Relaxed structures from a DFT study of gaseous POF; name: fluorooxophosphorus

They can include metastable forms and fragments. An ion may have rearranged or come apart. Learned potentials proposed many of the starting structures.

The neutral form of POF (1 F, 1 O and 1 P atoms, singlet), relaxed in ωB97X-D3(BJ):
3
pbc="F F F"
P -0.522 0.246 0.076
O 0.267 0.492 -1.12
F 0.255 -0.739 1.045

The cation of POF (1 F, 1 O and 1 P atoms, charge +1, doublet), relaxed in ωB97X-D3(BJ):
3
pbc="F F F"
P 0.324 -0.265 -0.221
O 0.764 1.031 0.272
F -1.088 -0.766 -0.051

The anion of POF (1 F, 1 O and 1 P atoms, charge -1, doublet), relaxed in ωB97X-D3(BJ):
3
pbc="F F F"
P -0.547 0.326 0.099
O 0.279 0.479 -1.161
F 0.268 -0.805 1.062
